Relaxed point defects in HgCd3S4 (P-43m)

Each is one defect in a periodic cell, named by the atoms that it adds and removes. Nearby atoms may have rearranged, and its site needn't be the most stable one. Unless it was free, the lattice is the bulk crystal's, which may come from another functional.

Hg in place of one S atom (Cd18Hg7S23, charge -2), loosely relaxed in r2SCAN+rVV10:
48
Lattice="-5.8607 -5.8607 5.8607 -5.8607 5.8607 5.8607 -5.8607 0 -11.7214" pbc="T T T"
S -7.34 -1.48 -10.239
Cd -8.812 -0.063 -8.718
S -10.11 -1.597 -7.214
S -7.555 1.488 -7.088
Hg -10.892 -4.865 -6.521
Hg -11.599 -0.056 -5.955
Hg -5.853 -0.121 -5.988
Cd -8.966 3.026 -5.672
Cd -8.748 -3.529 -5.419
S -7.325 -1.562 -4.462
S -4.473 1.429 -4.439
S -10.338 1.434 -4.287
Hg -11.592 -5.157 -3.841
Cd -8.751 -0.067 -3.033
Cd -2.985 -0.053 -3.018
Cd -14.636 -0.032 -2.886
Cd -5.86 2.903 -2.915
Cd -11.742 3.001 -2.855
Cd -11.998 -2.774 -2.623
S -10.085 4.502 -1.626
S -10.17 -1.531 -1.476
S -4.358 -1.534 -1.478
S -13.074 1.4 -1.476
S -7.362 1.418 -1.507
Hg -5.826 -0.023 -0.052
Cd -8.853 2.918 -0.095
Hg -11.712 -0.126 0.038
Cd -8.761 -3.005 0.068
S -7.352 -1.42 1.461
S -4.387 1.409 1.488
S -10.252 1.464 1.464
S -7.375 4.273 1.466
S -13.217 -1.466 1.577
Cd -14.622 0.542 2.592
Cd -5.889 2.847 2.947
Cd -11.739 2.907 2.948
Cd -5.871 -2.817 2.975
Cd -8.843 -0.021 2.961
S -7.515 -4.33 4.209
S -4.415 4.284 4.336
S -10.266 -1.506 4.432
S -7.365 1.413 4.429
S -13.127 1.455 4.48
Cd -8.774 -2.992 5.891
Cd -8.771 2.901 5.929
Hg -11.716 -0.031 5.963
S -7.325 -1.467 7.316
S -10.255 1.491 7.419

Hg in place of one S atom (Cd18Hg7S23, charge -4), loosely relaxed in r2SCAN+rVV10:
48
Lattice="-5.8607 -5.8607 5.8607 -5.8607 5.8607 5.8607 -5.8607 0 -11.7214" pbc="T T T"
Cd -8.768 -0.03 -8.772
S -10.203 -1.478 -7.332
S -7.386 1.497 -7.259
Hg -5.82 -0.071 -6.085
Cd -8.834 2.823 -5.734
Cd -9.001 -3.025 -5.336
S -7.159 -1.404 -4.355
S -4.385 1.39 -4.415
S -10.328 1.403 -4.27
Hg -11.689 -5.14 -3.721
Cd -11.055 -2.437 -3.592
Cd -8.747 -0.061 -2.917
Cd -2.934 -0.018 -2.893
Cd -5.83 2.851 -2.946
Cd -11.74 2.997 -2.872
Cd -14.678 0.054 -2.744
S -10.055 4.393 -1.57
S -4.365 -1.562 -1.441
S -7.329 1.455 -1.434
S -10.223 -1.395 -1.322
S -13.202 1.632 -1.345
Hg -16.466 0.733 -0.445
Cd -8.794 -2.989 0.009
Hg -5.863 -0.084 -0.009
Hg -11.896 -0.038 -0.004
Cd -8.886 2.868 0.016
S -7.351 -1.516 1.513
S -10.295 1.414 1.532
S -4.411 1.401 1.452
S -7.399 4.3 1.497
S -13.218 -1.55 1.559
Cd -14.771 0.42 2.36
Cd -5.921 2.822 2.91
Cd -8.853 -0.078 2.958
Cd -11.754 2.882 2.992
Cd -5.924 -2.955 3.086
S -13.299 1.4 4.327
S -4.327 4.084 4.298
S -10.294 -1.535 4.433
S -7.423 1.425 4.393
S -7.42 -4.446 4.456
Hg -5.863 -0.072 5.812
Hg -11.829 0.009 5.85
Cd -8.764 -2.942 5.928
Cd -8.86 2.801 5.98
S -7.398 4.289 7.304
S -7.475 -1.328 7.371
S -10.371 1.418 7.444

Hg in place of one S atom (Cd18Hg7S23, charge -1, atomic moments summing to 0.5 μB), loosely relaxed in r2SCAN+rVV10:
48
Lattice="-5.8607 -5.8607 5.8607 -5.8607 5.8607 5.8607 -5.8607 0 -11.7214" pbc="T T T"
S -7.223 -1.338 -10.33
S -7.554 1.454 -7.096
Hg -10.727 -4.95 -6.402
Cd -8.859 -3.088 -5.919
Hg -5.918 -0.106 -5.867
Hg -11.651 0.015 -5.927
Cd -8.969 3.024 -5.715
S -7.464 -1.625 -4.415
S -4.458 1.406 -4.399
S -10.315 1.449 -4.305
Hg -11.288 -5.145 -3.678
Cd -8.828 -0.069 -2.956
Cd -2.935 -0.041 -2.973
Cd -11.784 3.006 -2.956
Cd -5.911 -2.958 -2.915
Cd -5.878 2.887 -2.919
Cd -12.059 -2.753 -2.612
S -4.38 -1.527 -1.506
S -13.109 1.412 -1.549
S -7.353 1.389 -1.505
S -7.311 -4.399 -1.388
S -10.262 -1.506 -1.43
S -10.223 4.278 -1.385
Hg -5.815 -0.052 -0.026
Cd -8.764 2.802 0.04
Cd -8.831 -2.991 0.05
Hg -11.747 0.013 0.059
S -7.381 -1.452 1.444
S -7.339 4.341 1.439
S -13.215 -1.47 1.534
S -10.261 1.432 1.547
S -4.408 1.461 1.451
Cd -5.943 -2.906 2.93
Cd -2.9 0.008 2.875
Cd -5.901 2.89 2.922
Cd -8.809 -0.05 2.99
Cd -14.622 0.028 3.025
S -7.364 -4.46 4.324
S -4.37 -1.445 4.312
S -4.4 4.323 4.31
S -10.263 -1.537 4.412
S -7.372 1.466 4.409
Cd -8.753 -3.033 5.818
Hg -11.628 0 5.937
Cd -8.725 3 5.914
S -7.31 -1.501 7.256
S -10.203 1.54 7.383
Cd -8.768 -0.061 8.739

Hg in place of one S atom (Cd18Hg7S23, charge -3, atomic moments summing to 0.5 μB), relaxed in r2SCAN+rVV10:
48
Lattice="-5.8607 -5.8607 5.8607 -5.8607 5.8607 5.8607 -5.8607 0 -11.7214" pbc="T T T"
Hg -5.921 0.223 -9.839
Cd -8.83 0.091 -8.632
S -7.269 1.653 -7.35
S -10.209 -1.437 -7.204
Hg -5.872 -0.007 -6.068
Cd -8.774 2.915 -5.777
Cd -8.967 -3.066 -5.424
S -7.236 -1.403 -4.404
S -4.463 1.486 -4.418
S -13.11 -1.561 -4.282
S -10.273 1.464 -4.319
Cd -11.057 -2.97 -3.34
Cd -2.991 0.025 -2.969
Cd -8.766 -0.027 -2.929
Cd -14.548 -0.055 -2.836
Cd -11.698 2.912 -2.795
S -10.098 4.462 -1.56
S -7.377 -4.424 -1.468
S -4.407 -1.513 -1.498
S -7.346 1.487 -1.454
S -10.188 -1.456 -1.388
S -13.169 1.505 -1.333
Hg -16.53 0.849 -0.597
Hg -11.825 -0.148 0.021
Hg -5.866 -0.025 -0.021
Cd -8.897 2.905 -0.01
Cd -8.751 -2.957 0.061
S -7.291 -1.486 1.53
S -10.283 1.42 1.503
S -4.392 1.434 1.454
S -7.418 4.318 1.49
S -13.338 -1.392 1.63
S -1.81 -1.778 1.73
Cd -14.852 0.626 2.484
Cd -11.76 -2.893 2.921
Cd -8.83 -0.053 2.947
Cd -11.774 2.893 2.934
Cd -5.909 2.867 2.902
Cd -5.817 -2.925 3.06
S -7.447 -4.396 4.343
S -4.337 4.167 4.293
S -10.265 -1.506 4.44
S -7.387 1.437 4.395
Cd -8.731 -2.936 5.908
Hg -11.791 -0.011 5.894
Hg -5.921 -0.029 5.912
Cd -8.917 2.82 5.857
S -10.286 1.376 7.432

Cd in place of one S atom (Cd19Hg6S23, charge +4), loosely relaxed in r2SCAN+rVV10:
48
Lattice="-5.8607 -5.8607 5.8607 -5.8607 5.8607 5.8607 -5.8607 0 -11.7214" pbc="T T T"
S -7.26 -1.404 -10.143
Cd -5.926 -0.06 -8.437
S -7.455 1.46 -7.301
Cd -8.521 -2.656 -6.334
Cd -8.906 3.061 -5.72
Hg -5.854 -0.052 -5.124
S -10.198 1.364 -4.505
S -7.452 -1.66 -4.336
Cd -2.885 0.042 -2.981
Cd -11.639 2.633 -2.978
Cd -8.804 0.009 -2.941
Cd -12.186 -2.479 -2.576
S -7.309 1.492 -1.599
S -10.237 -1.471 -1.519
S -4.345 -1.405 -1.541
S -13.162 1.347 -1.477
S -10.229 4.294 -1.454
Cd -8.714 -2.872 -0.112
Hg -5.932 -0.065 -0.108
Hg -11.524 0.066 0.064
Cd -8.549 2.83 0.088
S -4.504 1.518 1.307
S -10.133 -4.282 1.419
S -13.086 -1.475 1.38
S -7.366 -1.439 1.425
S -7.278 4.488 1.423
S -10.146 1.538 1.472
Cd -5.916 -2.905 2.83
Cd -3.253 0.103 2.847
Cd -5.856 2.958 2.833
Cd -11.635 -2.907 2.916
Cd -8.726 0.035 2.931
Cd -11.617 2.889 2.953
Cd -14.156 -0.408 3.305
S -4.495 -1.461 4.344
S -10.213 -1.42 4.327
S -7.31 1.577 4.348
S -7.342 -4.314 4.36
S -13.117 1.499 4.389
Hg -6.163 5.558 5.41
Cd -8.854 -2.915 5.807
Hg -5.971 0.043 5.797
Cd -8.834 2.95 5.76
Hg -11.564 0.029 5.868
S -7.411 -1.433 7.242
S -10.217 1.594 7.309
Cd -8.84 0.076 8.69
S -10.18 -1.487 10.172

Cd in place of one S atom (Cd19Hg6S23, charge -2), relaxed in r2SCAN+rVV10:
48
Lattice="-5.8607 -5.8607 5.8607 -5.8607 5.8607 5.8607 -5.8607 0 -11.7214" pbc="T T T"
S -7.352 -1.494 -10.151
Cd -5.644 0.367 -9.584
Cd -8.876 -0.048 -8.684
S -10.154 -1.61 -7.211
S -7.55 1.511 -7.154
Hg -10.995 -4.725 -6.33
Hg -5.883 -0.072 -5.994
Hg -11.658 -0.1 -5.904
Cd -8.949 3.039 -5.726
Cd -8.703 -3.467 -5.453
S -4.456 1.442 -4.453
S -7.306 -1.526 -4.443
S -10.314 1.431 -4.331
Cd -8.766 -0.057 -3.01
Cd -2.977 -0.053 -3.039
Cd -11.825 -2.982 -2.859
Cd -5.855 2.901 -2.93
Cd -14.683 -0.065 -2.835
Cd -11.715 2.907 -2.836
S -10.119 4.5 -1.631
S -10.208 -1.556 -1.527
S -4.341 -1.511 -1.468
S -13.089 1.363 -1.472
S -7.362 1.433 -1.505
Cd -8.861 2.922 -0.091
Cd -8.776 -2.969 0.034
Hg -11.724 -0.192 0.015
Hg -5.831 -0.004 -0.046
S -10.275 1.458 1.438
S -7.363 -1.405 1.453
S -4.387 1.436 1.484
S -7.363 4.277 1.452
S -13.237 -1.468 1.59
Cd -14.546 0.629 2.566
Cd -5.89 -2.831 2.938
Cd -8.844 0.016 2.948
Cd -11.716 2.922 2.947
Cd -5.858 2.888 2.96
S -7.529 -4.317 4.196
S -10.272 -1.483 4.41
S -7.341 1.425 4.418
S -4.507 4.372 4.425
S -13.096 1.482 4.502
Cd -8.783 -2.958 5.868
Cd -8.744 2.907 5.907
Hg -11.686 -0.016 5.978
S -7.359 -1.479 7.355
S -10.219 1.507 7.425

Cd in place of one S atom (Cd19Hg6S23, charge -4), relaxed in r2SCAN+rVV10:
48
Lattice="-5.8607 -5.8607 5.8607 -5.8607 5.8607 5.8607 -5.8607 0 -11.7214" pbc="T T T"
S -7.385 1.472 -7.395
Cd -9.217 -3.049 -6.123
Cd -8.852 2.925 -5.977
Hg -5.813 0.093 -5.869
Hg -11.742 0.007 -5.828
Hg -10.94 -5.232 -5.136
S -7.317 -1.437 -4.505
S -10.241 1.469 -4.387
Cd -9.258 -3.548 -3.475
Cd -11.881 -3.039 -3.268
Cd -8.85 -0.119 -2.965
Cd -5.818 2.782 -2.963
Cd -11.835 2.938 -3.024
Cd -5.953 -2.881 -2.925
Cd -2.765 -0.028 -2.859
S -4.376 -1.494 -1.497
S -7.35 1.38 -1.496
S -13.229 1.495 -1.527
S -10.419 -1.411 -1.436
S -10.326 4.17 -1.366
Cd -8.841 -2.933 -0.157
Hg -5.832 -0.045 0.014
Cd -8.755 2.836 0.035
Hg -11.788 0.113 0.07
S -13.116 -1.67 1.423
S -7.409 -1.494 1.409
S -4.367 1.481 1.406
S -10.058 -4.418 1.497
S -7.297 4.313 1.459
S -10.242 1.511 1.6
Cd -15.033 -0.449 2.599
Cd -2.831 -0.041 2.795
Cd -6.012 -2.982 2.945
Cd -5.814 2.891 2.941
Cd -8.831 -0.066 2.956
S -4.537 -1.297 4.154
S -13.285 1.354 4.263
S -10.288 -1.555 4.366
S -7.393 1.471 4.351
S -4.538 4.39 4.44
S -7.166 -4.538 4.526
Cd -8.733 -3.012 5.72
Hg -11.716 0.115 5.838
Cd -8.766 2.947 5.91
S -7.248 4.457 7.163
S -7.544 -1.371 7.254
S -10.238 1.545 7.407
Cd -8.915 -0.037 8.914

Cd in place of one S atom (Cd19Hg6S23, charge +3, atomic moments summing to 0.5 μB), relaxed in r2SCAN+rVV10:
48
Lattice="-5.8607 -5.8607 5.8607 -5.8607 5.8607 5.8607 -5.8607 0 -11.7214" pbc="T T T"
S -7.322 -1.456 -10.143
Cd -5.553 0.306 -9.085
S -7.329 1.344 -7.333
Cd -8.51 -2.652 -6.21
Cd -8.813 2.923 -5.84
Hg -5.861 -0.021 -5.504
S -10.218 1.421 -4.439
S -7.396 -1.566 -4.304
Cd -8.804 0.021 -2.911
Cd -2.916 0.011 -2.949
Cd -11.698 2.733 -2.944
Cd -12 -2.621 -2.678
S -16.056 -1.519 -1.523
S -10.221 -1.468 -1.463
S -4.369 -1.423 -1.487
S -13.187 1.367 -1.453
S -7.343 1.512 -1.528
S -10.351 4.416 -1.491
S -7.278 -4.364 -1.45
Hg -5.919 -0.015 -0.06
Cd -8.749 -2.917 -0.021
Cd -8.712 2.933 0.007
Hg -11.598 0.038 0.087
S -13.147 -1.509 1.402
S -4.448 1.497 1.399
S -7.324 4.452 1.435
S -10.187 -4.334 1.474
S -7.347 -1.45 1.452
S -10.183 1.535 1.473
Cd -11.675 -2.926 2.936
Cd -5.895 -2.926 2.857
Cd -8.75 0.026 2.923
Cd -3.164 0.028 2.907
Cd -5.89 2.941 2.855
Cd -11.644 2.909 2.964
Cd -14.29 -0.272 3.19
S -10.221 -1.442 4.342
S -7.342 -4.341 4.377
S -4.49 -1.489 4.401
S -7.328 1.537 4.371
Hg -6.086 5.612 5.512
Cd -8.845 -2.927 5.831
Hg -5.941 0.053 5.849
Cd -8.819 2.947 5.802
Hg -11.611 -0.009 5.877
S -7.385 -1.464 7.287
S -10.223 1.539 7.323
Cd -8.832 0.033 8.731

Cd in place of one S atom (Cd19Hg6S23, charge -1, atomic moments summing to 0.5 μB), relaxed in r2SCAN+rVV10:
48
Lattice="-5.8607 -5.8607 5.8607 -5.8607 5.8607 5.8607 -5.8607 0 -11.7214" pbc="T T T"
S -7.336 -1.444 -10.175
Cd -5.694 0.437 -9.685
S -7.481 1.466 -7.14
Hg -10.633 -4.912 -6.372
Cd -8.783 -3.018 -5.944
Hg -5.903 -0.1 -5.849
Cd -8.89 3.036 -5.752
S -13.141 -1.553 -4.396
S -7.429 -1.603 -4.384
S -4.462 1.451 -4.397
S -10.271 1.458 -4.347
Cd -2.943 -0.003 -2.973
Cd -8.818 -0.043 -2.945
Cd -11.712 2.92 -2.894
Cd -5.891 2.937 -2.919
Cd -11.771 -2.952 -2.764
S -4.386 -1.501 -1.505
S -13.097 1.375 -1.522
S -7.348 1.42 -1.499
S -7.332 -4.405 -1.422
S -10.241 -1.501 -1.432
S -10.209 4.361 -1.44
Cd -8.796 -2.973 0.05
Hg -5.841 -0.036 -0.017
Cd -8.786 2.858 0.003
Hg -11.758 -0.068 0.087
S -4.409 1.483 1.437
S -7.356 4.361 1.441
S -7.352 -1.463 1.475
S -10.252 1.44 1.507
S -13.28 -1.411 1.602
Cd -14.79 0.281 2.875
Cd -5.901 2.914 2.908
Cd -5.929 -2.951 2.95
Cd -8.805 -0.027 2.972
Cd -3.008 0.049 2.962
Cd -11.743 2.882 2.952
S -4.421 4.322 4.34
S -7.345 -4.49 4.364
S -10.24 -1.519 4.413
S -4.425 -1.444 4.371
S -7.359 1.476 4.402
Cd -8.723 -3.009 5.816
Hg -11.656 0.004 5.907
Hg -5.873 0.009 5.87
Cd -8.772 2.968 5.871
S -10.196 1.506 7.384
Cd -8.76 -0.102 8.76

Cd in place of one S atom (Cd19Hg6S23, charge -3, atomic moments summing to 0.5 μB), loosely relaxed in r2SCAN+rVV10:
48
Lattice="-5.8607 -5.8607 5.8607 -5.8607 5.8607 5.8607 -5.8607 0 -11.7214" pbc="T T T"
S -7.241 1.529 -7.548
Cd -9.409 -2.92 -6.012
Cd -8.798 2.846 -6.043
Hg -5.838 0.066 -5.945
Hg -10.901 -5.336 -5.142
S -7.354 -1.451 -4.524
S -10.237 1.489 -4.381
Cd -9.197 -3.612 -3.383
Cd -11.786 -2.86 -3.442
Cd -8.842 -0.104 -2.958
Cd -11.898 2.879 -2.975
Cd -5.956 -2.887 -2.93
Cd -2.772 -0.035 -2.864
Cd -5.802 2.754 -2.944
Cd -14.797 -0.028 -2.75
S -4.395 -1.49 -1.502
S -7.347 1.37 -1.481
S -10.423 -1.394 -1.438
S -13.373 1.564 -1.383
S -10.326 4.138 -1.392
Cd -8.862 -2.956 -0.145
Hg -5.834 -0.055 0.042
Hg -11.839 0.129 0.071
Cd -8.753 2.827 0.051
S -13.1 -1.728 1.39
S -7.427 -1.512 1.407
S -4.355 1.478 1.406
S -10.103 -4.475 1.469
S -7.291 4.322 1.451
S -10.265 1.483 1.582
Cd -14.936 -0.484 2.638
Cd -2.791 -0.03 2.764
Cd -5.823 2.885 2.919
Cd -6.03 -2.968 2.957
Cd -8.847 -0.085 2.957
S -4.563 -1.228 4.126
S -13.215 1.327 4.34
S -7.42 1.482 4.322
S -10.291 -1.568 4.379
S -7.161 -4.556 4.518
S -4.527 4.336 4.455
Cd -8.722 -3.025 5.711
Hg -11.636 0.122 5.909
Hg -5.896 0.088 5.879
Cd -8.773 2.963 5.885
S -7.592 -1.292 7.213
S -7.215 4.428 7.161
S -10.201 1.584 7.455
